Relaxed crystal structures

Li4(BH4)(NH2)3 (I213), relaxed in r2SCAN:
{"group": "I2_13", "cell": {"a": 10.479}, "sites": [["Li", "8a", 0.2671, 0.2671, 0.2671], ["Li", "12b", 0.7304, 0, 0.25], ["Li", "12b", 0.9676, 0, 0.25], ["B", "8a", 0.1384, 0.1384, 0.1384], ["N", "24c", 0.1105, 0.3672, 0.8474], ["H", "8a", 0.0712, 0.0712, 0.0712], ["H", "24c", 0.0548, 0.4465, 0.8571], ["H", "24c", 0.0723, 0.3344, 0.3684], ["H", "24c", 0.1059, 0.1317, 0.25]]}

LiBH4 (Cc), no spin, relaxed in r2SCAN:
{"group": "Cc", "cell": {"a": 4.16, "b": 7.219, "c": 6.614, "beta": 93.88}, "sites": [["Li", "4a", 0, 0.3656, 0], ["B", "4a", 0.0033, 0.3148, 0.5661], ["H", "4a", -0.0156, 0.1543, 0.6173], ["H", "4a", 1.1009, 0.4105, 0.7097], ["H", "4a", 0.19, 0.3329, 0.4333], ["H", "4a", 0.7442, 0.3745, 0.4987]]}

Li2BeH4 (I-4), relaxed in r2SCAN:
{"group": "I-4", "cell": {"a": 3.994, "c": 8.175}, "sites": [["Be", "2a", 0, 0, 0], ["Li", "2b", 0, 0, 0.5], ["Li", "2c", 0, 0.5, 0.25], ["H", "8g", 0.1947, 0.218, 0.1035]]}

LiBH4 (P213), relaxed in r2SCAN:
{"group": "P2_13", "cell": {"a": 5.775}, "sites": [["Li", "4a", 0.9932, 0.9932, 0.9932], ["B", "4a", 0.2239, 0.2239, 0.2239], ["H", "4a", 0.3453, 0.3453, 0.3453], ["H", "12b", 0.2175, 0.2969, 0.0262]]}

LiBH4 (P212121), relaxed in r2SCAN:
{"group": "P2_12_12_1", "cell": {"a": 6.074, "b": 5.793, "c": 5.714}, "sites": [["Li", "4a", 0.0192, 0.0134, 0.966], ["B", "4a", 0.2447, 0.2308, 0.2126], ["H", "4a", 0.3988, 0.3089, 0.323], ["H", "4a", 0.2372, 0.3135, 0.0163], ["H", "4a", 0.0713, 0.2678, 0.311], ["H", "4a", 0.2668, 0.0221, 0.1934]]}

Li2BeH4 (Pc), no spin, relaxed in r2SCAN:
{"group": "Pn", "cell": {"a": 5.324, "b": 5.424, "c": 4.407, "beta": 90.2}, "sites": [["Be", "2a", 0, 0.8108, 0], ["Li", "2a", 0.232, 0.3571, 0.9787], ["Li", "2a", 0.4859, 0.8993, 0.9738], ["H", "2a", 0.2177, 0.6827, 0.8941], ["H", "2a", 0.7701, 0.7029, 0.8914], ["H", "2a", 0.0197, 0.0673, 0.9127], ["H", "2a", -0.0012, 0.7956, 0.3202]]}

Li2BeH4 (Pc), relaxed in r2SCAN:
{"group": "Pn", "cell": {"a": 5.323, "b": 5.426, "c": 4.407, "beta": 90.19}, "sites": [["Be", "2a", 0, 0.8107, 0], ["Li", "2a", 0.2319, 0.3571, 0.9787], ["Li", "2a", 0.4856, 0.8994, 0.9738], ["H", "2a", 0.2176, 0.6826, 0.894], ["H", "2a", 0.77, 0.7031, 0.8913], ["H", "2a", 0.0198, 0.0672, 0.9127], ["H", "2a", -0.0012, 0.7955, 0.3202]]}

Li2BeH4 (Pna21), no spin, relaxed in r2SCAN:
{"group": "Pna2_1", "cell": {"a": 10.206, "b": 5.647, "c": 4.43}, "sites": [["Be", "4a", 0.1685, 0.6107, 0], ["Li", "4a", 0.1706, 0.0887, 0.9767], ["Li", "4a", 0.4273, 0.8697, 0.9693], ["H", "4a", 0.1695, 0.6046, 0.3184], ["H", "4a", 0.3001, 0.6269, 0.8929], ["H", "4a", 0.098, 0.3998, 0.9002], ["H", "4a", 0.0845, 0.8042, 0.9128]]}

Li2BeH4 (Pmn21), no spin, relaxed in r2SCAN:
{"group": "Pmn2_1", "cell": {"a": 6.326, "b": 4.63, "c": 4.46}, "sites": [["Be", "2a", 0, 0.8, 0], ["Li", "4b", 0.2472, 0.2837, 0.9894], ["H", "4b", 0.1903, 0.6686, 0.8949], ["H", "2a", 0, 0.0945, 0.9065], ["H", "2a", 0, 0.7846, 0.3175]]}

Li2BeH4 (Pna21), relaxed in PBEsol:
{"group": "Pna2_1", "cell": {"a": 10.168, "b": 5.611, "c": 4.321}, "sites": [["Be", "4a", 0.168, 0.6146, 0], ["Li", "4a", 0.1712, 0.0886, 0.9718], ["Li", "4a", 0.4283, 0.8734, 0.9664], ["H", "4a", 0.1658, 0.6189, 0.3284], ["H", "4a", 0.3023, 0.6262, 0.8997], ["H", "4a", 0.0962, 0.3995, 0.9083], ["H", "4a", 0.0836, 0.8065, 0.8991]]}

Li2BeH4 (Pmn21), relaxed in r2SCAN:
{"group": "Pmn2_1", "cell": {"a": 6.326, "b": 4.634, "c": 4.459}, "sites": [["Be", "2a", 0, 0.7999, 0], ["Li", "4b", 0.2471, 0.2837, 0.9891], ["H", "4b", 0.1904, 0.6685, 0.895], ["H", "2a", 0, 0.0942, 0.9064], ["H", "2a", 0, 0.785, 0.3176]]}
